Relaxed structures from a DFT study of these cases:
- tetrakis(dimethylamido)hafnium adsorbed on a full inhibitor layer of methanethiol (bound by MeSH → CH3S* + ½ H2; 6.3 per nm²) on bare Ru(0001)
- the reaction Hf(NMe2)4 → C8H23HfN4* + H* (by C-H scission; Hf(NMe2)4 = tetrakis(dimethylamido)hafnium) at a full inhibitor layer of methanethiol (bound by MeSH → CH3S* + ½ H2; 6.3 per nm²) on bare Ru(0001)
- the reaction [CH3S]* + Hf(NMe2)4 → NMe2* + [CH3S]Hf(NMe2)3 (Hf(NMe2)4 = tetrakis(dimethylamido)hafnium) at a full inhibitor layer of methanethiol (bound by MeSH → CH3S* + ½ H2; 6.3 per nm²) on bare Ru(0001)
- the reaction Hf(NMe2)4 → Hf(NMe2)3* + NMe2* (Hf(NMe2)4 = tetrakis(dimethylamido)hafnium) at a full inhibitor layer of methanethiol (bound by MeSH → CH3S* + ½ H2; 6.3 per nm²) on bare Ru(0001)
- tetrakis(dimethylamido)hafnium adsorbed on a full inhibitor layer of methanethiol (bound by MeSH → CH3S* + ½ H2; 6.3 per nm²), less one molecule per cell, on bare Ru(0001)
- the reaction Hf(NMe2)4 → C8H23HfN4* + H* (by C-H scission; Hf(NMe2)4 = tetrakis(dimethylamido)hafnium) at a full inhibitor layer of methanethiol (bound by MeSH → CH3S* + ½ H2; 6.3 per nm²), less one molecule per cell, on bare Ru(0001)
- the reaction [CH3S]* + Hf(NMe2)4 → NMe2* + [CH3S]Hf(NMe2)3 (Hf(NMe2)4 = tetrakis(dimethylamido)hafnium) at a full inhibitor layer of methanethiol (bound by MeSH → CH3S* + ½ H2; 6.3 per nm²), less one molecule per cell, on bare Ru(0001)

They can include metastable forms and reference structures, such as a clean host or a free molecule. Learned potentials proposed many of the starting structures, and made any amorphous part.

A slab (C18H54HfN4Ru100S10), relaxed in r2SCAN+rVV10 with the first 50 atoms held:
187
Lattice="13.485 0 0 -6.7425 11.6784 0 0 0 30" pbc="T T F"
Ru 0 1.557 6
Ru 2.697 1.557 6
Ru 5.394 1.557 6
Ru 8.091 1.557 6
Ru 10.788 1.557 6
Ru -1.349 3.893 6
Ru 1.348 3.893 6
Ru 4.045 3.893 6
Ru 6.742 3.893 6
Ru 9.439 3.893 6
Ru -2.697 6.229 6
Ru 0 6.229 6
Ru 2.697 6.229 6
Ru 5.394 6.229 6
Ru 8.091 6.229 6
Ru -4.046 8.564 6
Ru -1.349 8.564 6
Ru 1.348 8.564 6
Ru 4.045 8.564 6
Ru 6.742 8.564 6
Ru -5.394 10.9 6
Ru -2.697 10.9 6
Ru 0 10.9 6
Ru 2.697 10.9 6
Ru 5.394 10.9 6
Ru 1.348 0.779 8.126
Ru 4.045 0.779 8.126
Ru 6.742 0.779 8.126
Ru 9.439 0.779 8.126
Ru 12.136 0.779 8.126
Ru 0 3.114 8.126
Ru 2.697 3.114 8.126
Ru 5.394 3.114 8.126
Ru 8.091 3.114 8.126
Ru 10.788 3.114 8.126
Ru -1.349 5.45 8.126
Ru 1.348 5.45 8.126
Ru 4.045 5.45 8.126
Ru 6.742 5.45 8.126
Ru 9.439 5.45 8.126
Ru -2.697 7.786 8.126
Ru 0 7.786 8.126
Ru 2.697 7.786 8.126
Ru 5.394 7.786 8.126
Ru 8.091 7.786 8.126
Ru -4.046 10.121 8.126
Ru -1.349 10.121 8.126
Ru 1.348 10.121 8.126
Ru 4.045 10.121 8.126
Ru 6.742 10.121 8.126
Ru 10.791 1.55 10.234
Ru 2.696 1.556 10.229
Ru 5.402 1.555 10.24
Ru -1.342 3.89 10.239
Ru 4.049 3.885 10.235
Ru 9.439 3.891 10.23
Ru -2.694 6.221 10.234
Ru 2.696 6.228 10.229
Ru 5.401 6.227 10.238
Ru -4.046 8.564 10.229
Ru -1.341 8.562 10.238
Ru 4.049 8.558 10.234
Ru -2.694 10.893 10.234
Ru 2.697 10.899 10.23
Ru 5.401 10.897 10.241
Ru 0.003 1.559 10.263
Ru 8.073 1.573 10.251
Ru 1.333 3.907 10.251
Ru 6.747 3.895 10.263
Ru 0.003 6.231 10.261
Ru 8.075 6.243 10.25
Ru 1.332 8.579 10.252
Ru 6.746 8.566 10.262
Ru -5.411 10.914 10.254
Ru 0.004 10.903 10.264
Ru 1.348 0.768 12.325
Ru 4.04 0.792 12.279
Ru 9.431 0.776 12.285
Ru 12.162 0.816 12.332
Ru 2.69 3.115 12.288
Ru 8.09 3.101 12.327
Ru 10.781 3.126 12.282
Ru 5.421 3.154 12.332
Ru 1.345 5.438 12.322
Ru -1.325 5.488 12.329
Ru 4.035 5.464 12.28
Ru 9.431 5.45 12.288
Ru -2.705 7.799 12.28
Ru 2.688 7.789 12.287
Ru 5.419 7.823 12.33
Ru 8.091 7.775 12.323
Ru -4.052 10.124 12.288
Ru 1.349 10.111 12.322
Ru 4.037 10.137 12.284
Ru -1.326 10.161 12.328
Ru 6.717 0.755 12.358
Ru -0.027 3.093 12.355
Ru 6.713 5.432 12.351
Ru -0.03 7.763 12.354
Ru 6.714 10.097 12.358
S 2.792 1.627 14.021
S 9.528 3.962 14.024
S 2.775 6.301 14.017
S -3.957 8.635 14.02
S 2.816 10.998 14.046
S -0.97 2.048 14.312
S 5.739 4.418 14.302
S -0.992 6.718 14.312
S 5.768 9.033 14.318
S -0.96 11.367 14.319
H 0.542 9.58 15.112
H 0.572 0.34 15.2
H 7.276 2.739 15.221
H 0.519 4.983 15.196
H 7.337 7.337 15.181
C 0.024 1.189 15.604
C 6.747 3.607 15.608
C 0.009 5.857 15.597
C 6.772 8.169 15.599
C 0.036 10.436 15.557
C 3.392 1.779 15.742
H 4.471 1.903 15.682
H -2.287 4.002 15.724
H 4.44 6.407 15.717
C 3.353 6.472 15.743
H -2.289 8.764 15.717
H 4.487 10.8 15.729
C 3.517 11.298 15.71
H 10.367 0.698 15.824
C 10.116 4.119 15.752
C -3.377 8.766 15.752
H 7.448 4.335 16.016
H 0.725 6.566 16.009
H 0.751 11.112 16.025
H 0.704 1.908 16.058
H 9.829 5.104 16.12
H 3.02 7.442 16.112
H 7.438 8.895 16.064
H 2.918 2.648 16.198
H -3.762 9.694 16.172
H 3.145 0.866 16.282
H 2.938 5.659 16.339
H 6.06 7.809 16.344
H -3.739 7.903 16.309
H -0.677 10.105 16.314
H 12.789 0.852 16.353
H 6.047 3.308 16.391
H 9.662 3.33 16.351
H -0.697 5.566 16.377
H 2.858 10.884 16.475
H 8.158 1.514 16.93
H 5.849 0.674 17.273
H 4.412 9.061 17.501
H 0.997 8.707 17.602
H -0.637 8.118 17.912
C 8.263 1.477 18.026
H 9.327 1.349 18.247
C 6.065 0.6 18.349
C 0.372 8.193 18.347
H 4.937 11.442 18.293
H 7.955 2.462 18.412
H 0.764 7.168 18.446
H 3.235 8.131 18.447
C 4.007 8.901 18.514
N 7.478 0.408 18.604
H -1.26 11.443 18.75
H 5.695 1.526 18.817
H 4.826 8.494 19.128
N 3.473 10.119 19.08
C 4.506 11.119 19.255
N 0.38 8.902 19.609
Hf 1.561 10.551 19.663
H 10.852 0.33 19.756
H 5.335 10.741 19.873
H -1.511 8.231 20.276
C -0.459 8.27 20.6
H -0.144 7.234 20.798
H 7.205 1.281 21.424
H -0.415 8.823 21.54
N 1.619 11.224 21.577
H 2.847 9.584 22.061
C 7.776 0.726 22.17
C 2.405 10.468 22.533
H 8.545 1.398 22.581
H 7.098 0.47 22.998
H 3.229 11.066 22.951
H 1.792 10.119 23.377

A slab (C18H54HfN4Ru100S10), relaxed in r2SCAN+rVV10 with the first 50 atoms held:
187
Lattice="13.485 0 0 -6.7425 11.6784 0 0 0 30" pbc="T T F"
Ru 0 1.557 6
Ru 2.697 1.557 6
Ru 5.394 1.557 6
Ru 8.091 1.557 6
Ru 10.788 1.557 6
Ru -1.349 3.893 6
Ru 1.348 3.893 6
Ru 4.045 3.893 6
Ru 6.742 3.893 6
Ru 9.439 3.893 6
Ru -2.697 6.229 6
Ru 0 6.229 6
Ru 2.697 6.229 6
Ru 5.394 6.229 6
Ru 8.091 6.229 6
Ru -4.046 8.564 6
Ru -1.349 8.564 6
Ru 1.348 8.564 6
Ru 4.045 8.564 6
Ru 6.742 8.564 6
Ru -5.394 10.9 6
Ru -2.697 10.9 6
Ru 0 10.9 6
Ru 2.697 10.9 6
Ru 5.394 10.9 6
Ru 1.348 0.779 8.126
Ru 4.045 0.779 8.126
Ru 6.742 0.779 8.126
Ru 9.439 0.779 8.126
Ru 12.136 0.779 8.126
Ru 0 3.114 8.126
Ru 2.697 3.114 8.126
Ru 5.394 3.114 8.126
Ru 8.091 3.114 8.126
Ru 10.788 3.114 8.126
Ru -1.349 5.45 8.126
Ru 1.348 5.45 8.126
Ru 4.045 5.45 8.126
Ru 6.742 5.45 8.126
Ru 9.439 5.45 8.126
Ru -2.697 7.786 8.126
Ru 0 7.786 8.126
Ru 2.697 7.786 8.126
Ru 5.394 7.786 8.126
Ru 8.091 7.786 8.126
Ru -4.046 10.121 8.126
Ru -1.349 10.121 8.126
Ru 1.348 10.121 8.126
Ru 4.045 10.121 8.126
Ru 6.742 10.121 8.126
Ru 10.791 1.55 10.234
Ru 2.696 1.556 10.229
Ru 5.403 1.555 10.239
Ru -1.341 3.889 10.238
Ru 4.049 3.885 10.235
Ru 9.438 3.891 10.23
Ru -2.695 6.221 10.234
Ru 2.695 6.228 10.229
Ru 5.4 6.226 10.238
Ru -4.047 8.564 10.229
Ru -1.342 8.562 10.238
Ru 4.048 8.557 10.233
Ru -2.694 10.893 10.233
Ru 2.697 10.9 10.23
Ru 5.401 10.896 10.241
Ru 0.004 1.559 10.263
Ru 8.073 1.573 10.251
Ru 1.333 3.907 10.252
Ru 6.747 3.896 10.263
Ru 0.004 6.231 10.261
Ru 8.075 6.243 10.251
Ru 1.332 8.579 10.253
Ru 6.746 8.567 10.263
Ru -5.412 10.914 10.254
Ru 0.004 10.904 10.264
Ru 1.347 0.767 12.326
Ru 4.041 0.791 12.279
Ru 9.431 0.776 12.285
Ru 12.162 0.816 12.331
Ru 2.69 3.114 12.288
Ru 8.089 3.1 12.328
Ru 10.782 3.126 12.281
Ru 5.42 3.153 12.332
Ru 1.345 5.437 12.324
Ru -1.326 5.487 12.326
Ru 4.036 5.464 12.28
Ru 9.431 5.451 12.288
Ru -2.704 7.798 12.279
Ru 2.688 7.789 12.286
Ru 5.418 7.823 12.328
Ru 8.091 7.774 12.324
Ru -4.052 10.124 12.287
Ru 1.349 10.111 12.322
Ru 4.037 10.137 12.283
Ru -1.326 10.16 12.326
Ru 6.717 0.754 12.358
Ru -0.028 3.093 12.353
Ru 6.712 5.431 12.351
Ru -0.029 7.762 12.353
Ru 6.714 10.097 12.358
S 2.791 1.623 14.02
S 9.523 3.959 14.021
S 2.772 6.298 14.015
S -3.954 8.636 14.023
S 2.815 10.996 14.044
S -0.974 2.05 14.31
S 5.739 4.412 14.303
S -0.99 6.708 14.309
S 5.767 9.028 14.317
S -0.957 11.358 14.32
H 0.543 9.56 15.097
H 0.564 0.343 15.208
H 7.276 2.722 15.206
H 0.509 4.96 15.189
H 7.339 7.331 15.17
C 0.031 10.407 15.55
C 0.021 1.199 15.606
C 6.74 3.581 15.603
C 0.003 5.836 15.593
C 6.77 8.156 15.593
C 3.379 1.776 15.745
H 4.466 1.817 15.7
H -2.308 4.008 15.738
H 4.415 6.415 15.738
H -2.292 8.614 15.731
H 4.487 10.818 15.728
C 3.507 11.296 15.713
H 10.336 0.696 15.839
C 10.091 4.091 15.757
C 3.327 6.452 15.751
C -3.371 8.761 15.755
H 0.707 1.92 16.049
H 7.433 4.305 16.031
H 0.721 6.537 16.013
H 0.739 11.076 16.037
H 9.769 5.056 16.148
H 2.965 7.406 16.134
H 7.43 8.882 16.068
H -3.635 9.748 16.133
H 2.964 2.689 16.17
H 3.058 0.899 16.308
H 9.657 3.274 16.332
H 2.925 5.619 16.327
H 6.057 7.786 16.332
H -3.846 7.976 16.343
H -0.691 10.061 16.292
H 12.788 0.873 16.362
H 6.034 3.265 16.374
H -0.707 5.544 16.37
H 2.856 10.862 16.473
H 8.081 1.479 16.942
H 5.8 0.588 17.312
H 4.438 9.084 17.47
H 1.013 8.7 17.597
H -0.61 8.085 17.918
C 8.209 1.435 18.035
H 9.28 1.32 18.233
C 0.405 8.164 18.34
H 4.908 11.479 18.279
C 6.033 0.513 18.385
H 7.896 2.412 18.436
H 0.81 7.142 18.414
H 3.297 8.118 18.425
C 4.049 8.908 18.486
N 7.452 0.349 18.619
H -1.268 11.343 18.79
H 5.65 1.43 18.863
H 4.886 8.522 19.089
N 3.488 10.107 19.064
C 4.492 11.137 19.24
N 0.42 8.848 19.617
H 10.814 0.333 19.75
Hf 1.578 10.51 19.672
H 5.334 10.781 19.853
H -1.45 8.131 20.291
C -0.397 8.184 20.605
H -0.062 7.15 20.781
H 7.043 1.083 21.464
H -0.352 8.72 21.554
N 1.645 11.162 21.594
H 3.063 9.678 22.059
C 7.682 0.591 22.199
C 2.529 10.505 22.538
H 8.379 1.344 22.601
H 3.283 11.198 22.942
H 7.049 0.261 23.036
H 1.975 10.091 23.393

A slab (C18H54HfN4Ru100S10), relaxed in r2SCAN+rVV10 with the first 50 atoms held:
187
Lattice="13.485 0 0 -6.7425 11.6784 0 0 0 30" pbc="T T F"
Ru 0 1.557 6
Ru 2.697 1.557 6
Ru 5.394 1.557 6
Ru 8.091 1.557 6
Ru 10.788 1.557 6
Ru -1.349 3.893 6
Ru 1.348 3.893 6
Ru 4.045 3.893 6
Ru 6.742 3.893 6
Ru 9.439 3.893 6
Ru -2.697 6.229 6
Ru 0 6.229 6
Ru 2.697 6.229 6
Ru 5.394 6.229 6
Ru 8.091 6.229 6
Ru -4.046 8.564 6
Ru -1.349 8.564 6
Ru 1.348 8.564 6
Ru 4.045 8.564 6
Ru 6.742 8.564 6
Ru -5.394 10.9 6
Ru -2.697 10.9 6
Ru 0 10.9 6
Ru 2.697 10.9 6
Ru 5.394 10.9 6
Ru 1.348 0.779 8.126
Ru 4.045 0.779 8.126
Ru 6.742 0.779 8.126
Ru 9.439 0.779 8.126
Ru 12.136 0.779 8.126
Ru 0 3.114 8.126
Ru 2.697 3.114 8.126
Ru 5.394 3.114 8.126
Ru 8.091 3.114 8.126
Ru 10.788 3.114 8.126
Ru -1.349 5.45 8.126
Ru 1.348 5.45 8.126
Ru 4.045 5.45 8.126
Ru 6.742 5.45 8.126
Ru 9.439 5.45 8.126
Ru -2.697 7.786 8.126
Ru 0 7.786 8.126
Ru 2.697 7.786 8.126
Ru 5.394 7.786 8.126
Ru 8.091 7.786 8.126
Ru -4.046 10.121 8.126
Ru -1.349 10.121 8.126
Ru 1.348 10.121 8.126
Ru 4.045 10.121 8.126
Ru 6.742 10.121 8.126
Ru 0.002 1.549 10.241
Ru 5.383 1.542 10.24
Ru 10.799 1.549 10.242
Ru 2.712 1.554 10.227
Ru 8.099 1.563 10.219
Ru 6.757 3.89 10.237
Ru 9.454 3.9 10.246
Ru 2.711 6.221 10.202
Ru -4.028 8.556 10.218
Ru 1.357 8.572 10.234
Ru 6.76 8.555 10.235
Ru -5.388 10.916 10.225
Ru -2.679 10.909 10.243
Ru 0.015 10.891 10.231
Ru 2.705 10.894 10.212
Ru -1.338 3.896 10.268
Ru 1.349 3.9 10.266
Ru 4.045 3.9 10.273
Ru -2.701 6.238 10.277
Ru 0.008 6.216 10.258
Ru 5.384 6.206 10.263
Ru 8.112 6.237 10.26
Ru -1.369 8.537 10.254
Ru 4.052 8.572 10.264
Ru 5.377 10.881 10.254
Ru 1.364 0.756 12.291
Ru 6.741 0.784 12.278
Ru 9.43 0.802 12.275
Ru 12.162 0.804 12.306
Ru 2.684 3.116 12.31
Ru 5.44 3.117 12.294
Ru 8.108 3.078 12.261
Ru 10.741 3.125 12.328
Ru 1.368 5.446 12.339
Ru 6.772 5.454 12.304
Ru 0.011 7.819 12.254
Ru 2.679 7.779 12.276
Ru 5.456 7.789 12.299
Ru 8.101 7.765 12.303
Ru -4.059 10.126 12.252
Ru -1.289 10.107 12.297
Ru 1.345 10.079 12.305
Ru 6.755 10.127 12.289
Ru -0.025 3.014 12.372
Ru 9.41 5.368 12.358
Ru -1.337 5.511 12.376
Ru 4.08 0.772 12.548
Ru 4.102 5.428 12.559
Ru -2.651 7.762 12.614
Ru 4.081 10.103 12.578
H 0.023 4.616 13.197
S 2.625 6.388 14.037
S -4.177 8.791 14.01
S 2.544 11.033 14.006
S 2.608 1.657 14.052
S 5.557 4.507 14.098
S 5.601 9.231 14.071
S -1.124 11.57 14.051
S -1.01 1.855 14.362
H 7.919 2.669 14.44
S 9.941 4.14 14.375
S -1.739 6.661 14.481
H 0.431 7.826 14.489
H -0.208 4.436 14.836
H 0.569 0.079 15.041
H 8.218 5.89 15.114
C 8.625 3.124 15.157
C -0.391 7.664 15.203
C -0.083 0.79 15.547
H -0.8 8.639 15.466
H 9.14 2.316 15.676
C -3.777 9.272 15.724
H -2.813 9.779 15.691
C 6.045 0.001 15.835
C 3.106 1.452 15.815
H 1.288 3.924 15.807
H 3.903 3.981 15.763
C 0.262 4.306 15.797
C 4.93 4.335 15.819
C 2.867 6.838 15.808
H 7.608 7.382 15.785
C 2.87 11.146 15.804
H 4.146 1.744 15.909
H 8.07 3.744 15.861
H 3.896 7.172 15.915
C 5.712 9.202 15.91
H 3.849 11.607 15.927
C 7.92 6.363 16.047
H 2.187 7.658 16.028
H 0.106 10.96 15.987
H 12.646 0.258 16.125
H 2.973 0.405 16.083
H 6.397 1.011 16.052
H 0.001 7.154 16.086
H -4.555 9.961 16.055
H 8.85 0.106 16.249
H 0.486 1.421 16.23
H 5.668 8.166 16.237
H 6.672 9.632 16.188
H 2.832 10.149 16.244
H 5.567 3.614 16.334
H 4.983 5.296 16.325
H -3.749 8.379 16.349
H 4.905 9.779 16.35
H 2.478 2.082 16.445
H 7.031 5.846 16.438
H 2.662 5.988 16.459
H -1.552 11.424 16.46
Hf -2.679 5.431 16.831
N -0.374 4.614 16.854
H 11.869 2.482 17.022
N 8.981 6.374 17.033
H -1.804 8.285 17.377
H 10.406 1.614 17.482
C 11.07 2.447 17.76
N 10.343 3.696 17.81
H 1.278 3.953 17.997
H 8.197 8.099 17.983
C 0.316 4.463 18.124
C 8.488 7.06 18.211
H 8.507 2.75 18.26
C -1.682 7.902 18.39
N -1.99 6.492 18.462
C 9.172 3.54 18.649
H 0.479 5.449 18.561
H 7.579 6.569 18.599
H 11.498 2.186 18.742
H 8.603 4.466 18.709
H -0.643 8.114 18.699
H -0.305 3.9 18.82
H 9.232 7.074 19.004
H -2.337 8.498 19.048
H 9.451 3.239 19.672
C -1.915 6.039 19.832
H -2.152 4.978 19.903
H -0.913 6.199 20.266
H -2.619 6.59 20.479

A slab (C18H54HfN4Ru100S10), relaxed in r2SCAN+rVV10 with the first 50 atoms held:
187
Lattice="13.485 0 0 -6.7425 11.6784 0 0 0 30" pbc="T T F"
Ru 0 1.557 6
Ru 2.697 1.557 6
Ru 5.394 1.557 6
Ru 8.091 1.557 6
Ru 10.788 1.557 6
Ru -1.349 3.893 6
Ru 1.348 3.893 6
Ru 4.045 3.893 6
Ru 6.742 3.893 6
Ru 9.439 3.893 6
Ru -2.697 6.229 6
Ru 0 6.229 6
Ru 2.697 6.229 6
Ru 5.394 6.229 6
Ru 8.091 6.229 6
Ru -4.046 8.564 6
Ru -1.349 8.564 6
Ru 1.348 8.564 6
Ru 4.045 8.564 6
Ru 6.742 8.564 6
Ru -5.394 10.9 6
Ru -2.697 10.9 6
Ru 0 10.9 6
Ru 2.697 10.9 6
Ru 5.394 10.9 6
Ru 1.348 0.779 8.126
Ru 4.045 0.779 8.126
Ru 6.742 0.779 8.126
Ru 9.439 0.779 8.126
Ru 12.136 0.779 8.126
Ru 0 3.114 8.126
Ru 2.697 3.114 8.126
Ru 5.394 3.114 8.126
Ru 8.091 3.114 8.126
Ru 10.788 3.114 8.126
Ru -1.349 5.45 8.126
Ru 1.348 5.45 8.126
Ru 4.045 5.45 8.126
Ru 6.742 5.45 8.126
Ru 9.439 5.45 8.126
Ru -2.697 7.786 8.126
Ru 0 7.786 8.126
Ru 2.697 7.786 8.126
Ru 5.394 7.786 8.126
Ru 8.091 7.786 8.126
Ru -4.046 10.121 8.126
Ru -1.349 10.121 8.126
Ru 1.348 10.121 8.126
Ru 4.045 10.121 8.126
Ru 6.742 10.121 8.126
Ru 5.379 1.534 10.245
Ru 0.005 1.552 10.237
Ru 2.715 1.56 10.215
Ru 8.094 1.562 10.234
Ru 10.797 1.556 10.241
Ru 6.756 3.89 10.236
Ru 9.456 3.897 10.246
Ru 2.711 6.222 10.208
Ru 8.112 6.231 10.25
Ru -4.027 8.557 10.214
Ru 1.36 8.571 10.247
Ru 6.757 8.554 10.231
Ru -5.384 10.916 10.232
Ru -2.669 10.912 10.245
Ru 0.019 10.893 10.235
Ru 2.708 10.895 10.203
Ru -1.336 3.9 10.274
Ru 1.348 3.898 10.267
Ru 4.051 3.901 10.266
Ru -2.698 6.243 10.283
Ru 0.003 6.221 10.258
Ru 5.385 6.209 10.252
Ru -1.364 8.539 10.258
Ru 4.048 8.57 10.276
Ru 5.376 10.882 10.255
Ru -4.054 10.131 12.249
Ru 1.375 0.762 12.292
Ru 6.748 0.8 12.251
Ru 9.438 0.808 12.278
Ru 12.165 0.807 12.293
Ru 2.696 3.112 12.308
Ru 5.465 3.106 12.296
Ru 8.108 3.071 12.265
Ru 10.744 3.131 12.34
Ru 1.364 5.446 12.346
Ru 6.773 5.453 12.295
Ru 0.012 7.832 12.264
Ru 2.678 7.796 12.305
Ru 5.45 7.799 12.292
Ru 8.094 7.765 12.289
Ru -1.277 10.135 12.302
Ru 1.341 10.097 12.308
Ru 6.767 10.137 12.283
Ru -0.015 3.017 12.367
Ru 9.415 5.379 12.354
Ru -1.336 5.522 12.381
Ru 4.12 0.745 12.56
Ru 4.093 5.424 12.558
Ru -2.659 7.768 12.622
Ru 4.1 10.092 12.556
H 0.047 4.625 13.222
S 2.625 1.647 14.04
S 2.605 6.327 14.032
S -4.264 8.767 13.985
S 2.575 11.028 13.996
S 5.552 4.511 14.079
S 5.544 9.174 14.108
S -1.768 11.124 14.32
S -1.018 1.804 14.364
S 9.944 4.182 14.384
H 7.819 2.893 14.477
S -1.752 6.701 14.498
H 0.456 7.782 14.588
H 7.035 0.78 14.696
H -0.527 4.357 14.833
H 0.624 0.085 15.009
H 8.108 5.898 15.098
C 8.627 3.177 15.17
C -0.419 7.705 15.248
C 6.324 0.207 15.299
H -0.814 8.707 15.415
C -0.147 0.663 15.515
H 9.111 2.272 15.531
H 4.055 3.623 15.71
H 0.958 3.7 15.726
H 3.872 8.614 15.734
C -4.264 9.236 15.739
C 2.914 1.377 15.847
C 5.062 4.024 15.777
C -0.013 4.2 15.766
H 7.419 7.35 15.785
C 4.933 8.837 15.806
H 0.104 11.065 15.793
C 2.812 11.237 15.803
C 2.707 6.189 15.861
H -5.229 9.716 15.917
H -3.442 9.939 15.879
H 5.838 11.659 15.902
H 8.195 3.741 15.998
C 7.78 6.342 16.036
H 3.82 11.613 15.963
H 8.829 0.294 16.145
H 2.617 0.361 16.092
H 5.88 0.861 16.054
H 3.967 1.525 16.062
H 5.763 3.255 16.103
H 2.515 5.159 16.152
H 3.7 6.492 16.18
H -0.127 7.239 16.192
H 5.487 7.978 16.184
H 0.266 1.235 16.347
H 1.954 6.849 16.29
H -4.147 8.339 16.347
H 2.648 10.29 16.315
H 2.309 2.091 16.405
H 6.914 5.778 16.408
H 5.107 9.702 16.445
H 5.101 4.874 16.454
H 11.597 2.456 16.846
N -0.54 4.625 16.842
Hf -2.779 5.51 16.838
N 8.832 6.384 17.029
H -2.109 8.414 17.224
H 10.158 1.714 17.54
C 10.928 2.481 17.705
N 10.321 3.785 17.869
H 1.107 3.867 17.935
H 7.952 8.041 18.015
C 0.188 4.444 18.086
C 8.304 7.016 18.221
C -1.932 8.096 18.252
N -2.093 6.665 18.396
H 8.44 3.032 18.484
H 0.435 5.423 18.5
H -0.916 8.425 18.527
H 11.484 2.169 18.605
H 7.429 6.465 18.606
C 9.247 3.695 18.839
H -0.446 3.935 18.812
H -2.636 8.651 18.893
H 8.813 4.671 19.049
H 9.051 7.063 19.011
H 9.608 3.274 19.79
C -1.917 6.281 19.778
H -2.077 5.21 19.905
H -0.91 6.527 20.153
H -2.628 6.811 20.435

A slab (C10H30Ru100S10), relaxed in r2SCAN+rVV10 with the first 50 atoms held:
150
Lattice="13.485 0 0 -6.7425 11.6784 0 0 0 25" pbc="T T F"
Ru 0 1.557 6
Ru 2.697 1.557 6
Ru 5.394 1.557 6
Ru 8.091 1.557 6
Ru 10.788 1.557 6
Ru -1.349 3.893 6
Ru 1.348 3.893 6
Ru 4.045 3.893 6
Ru 6.742 3.893 6
Ru 9.439 3.893 6
Ru -2.697 6.229 6
Ru 0 6.229 6
Ru 2.697 6.229 6
Ru 5.394 6.229 6
Ru 8.091 6.229 6
Ru -4.046 8.564 6
Ru -1.349 8.564 6
Ru 1.348 8.564 6
Ru 4.045 8.564 6
Ru 6.742 8.564 6
Ru -5.394 10.9 6
Ru -2.697 10.9 6
Ru 0 10.9 6
Ru 2.697 10.9 6
Ru 5.394 10.9 6
Ru 1.348 0.779 8.126
Ru 4.045 0.779 8.126
Ru 6.742 0.779 8.126
Ru 9.439 0.779 8.126
Ru 12.136 0.779 8.126
Ru 0 3.114 8.126
Ru 2.697 3.114 8.126
Ru 5.394 3.114 8.126
Ru 8.091 3.114 8.126
Ru 10.788 3.114 8.126
Ru -1.349 5.45 8.126
Ru 1.348 5.45 8.126
Ru 4.045 5.45 8.126
Ru 6.742 5.45 8.126
Ru 9.439 5.45 8.126
Ru -2.697 7.786 8.126
Ru 0 7.786 8.126
Ru 2.697 7.786 8.126
Ru 5.394 7.786 8.126
Ru 8.091 7.786 8.126
Ru -4.046 10.121 8.126
Ru -1.349 10.121 8.126
Ru 1.348 10.121 8.126
Ru 4.045 10.121 8.126
Ru 6.742 10.121 8.126
Ru 10.798 1.547 10.242
Ru 2.712 1.554 10.221
Ru 8.094 1.563 10.235
Ru -1.337 3.877 10.248
Ru 1.343 3.897 10.235
Ru 6.758 3.89 10.239
Ru 9.451 3.893 10.237
Ru 0.008 6.219 10.228
Ru 2.705 6.221 10.219
Ru 8.103 6.234 10.223
Ru -4.037 8.56 10.211
Ru 1.37 8.575 10.246
Ru 6.752 8.556 10.23
Ru -5.376 10.919 10.248
Ru 0.014 10.893 10.24
Ru 2.706 10.895 10.21
Ru 5.373 1.542 10.272
Ru 0.008 1.554 10.264
Ru 4.057 3.905 10.265
Ru -2.7 6.243 10.269
Ru 5.385 6.209 10.252
Ru -1.357 8.548 10.26
Ru 4.047 8.565 10.283
Ru -2.677 10.902 10.263
Ru 5.376 10.89 10.262
Ru 1.371 0.759 12.31
Ru 6.755 0.799 12.261
Ru 9.434 0.81 12.281
Ru 12.176 0.83 12.329
Ru 2.686 3.116 12.282
Ru 5.46 3.081 12.313
Ru 8.11 3.071 12.27
Ru 10.745 3.146 12.327
Ru -1.306 5.435 12.297
Ru 1.362 5.42 12.283
Ru 6.749 5.435 12.285
Ru 9.406 5.387 12.324
Ru 8.092 7.747 12.281
Ru 0.02 7.808 12.291
Ru 2.675 7.783 12.317
Ru 5.443 7.79 12.304
Ru -4.065 10.111 12.29
Ru -1.293 10.144 12.313
Ru 1.341 10.101 12.312
Ru 6.76 10.142 12.295
Ru -0.012 3.069 12.363
Ru 4.127 0.729 12.578
Ru 4.094 5.426 12.554
Ru -2.652 7.753 12.554
Ru 4.092 10.103 12.559
S 2.698 1.744 14.046
S 2.531 6.237 14.035
S -4.232 8.632 13.992
S 2.575 11.05 14.007
S 5.622 4.675 14.119
S -1.132 6.924 14.062
S 5.57 9.22 14.08
S 10.055 4.318 14.305
S -0.973 1.982 14.355
S -1.851 11.061 14.365
H 7.954 2.984 14.636
H 6.881 0.806 14.742
H 0.559 0.181 15.101
C 8.792 3.361 15.236
C 6.251 0.134 15.336
C 0.003 0.992 15.568
H 5.179 6.465 15.65
H 4.296 2.489 15.672
H 9.32 2.515 15.675
C 5.717 5.527 15.749
H 0.113 10.989 15.716
C 3.328 1.993 15.755
C 2.389 5.716 15.793
C -1.432 7.172 15.844
C -4.384 8.791 15.802
C 2.871 11.391 15.784
H 10.576 0.218 15.854
H 2.929 4.778 15.899
H 6.771 5.714 15.949
C 5.208 9.103 15.872
H 8.396 4.005 16.025
H 1.33 5.561 15.99
H -1.554 8.24 16.017
H 4.22 8.657 15.992
H -5.319 9.325 15.974
H 8.819 0.375 16.122
H 0.675 1.653 16.111
H -2.325 6.61 16.114
H 5.814 0.693 16.166
H 3.424 1.018 16.232
H -3.545 9.379 16.173
H 12.755 0.592 16.274
H 2.614 2.614 16.294
H -4.414 7.799 16.251
H 5.97 8.466 16.32
H 5.243 10.096 16.316
H -0.567 6.795 16.388
H 2.853 10.462 16.352
H 5.28 4.899 16.525
H 2.803 6.48 16.452
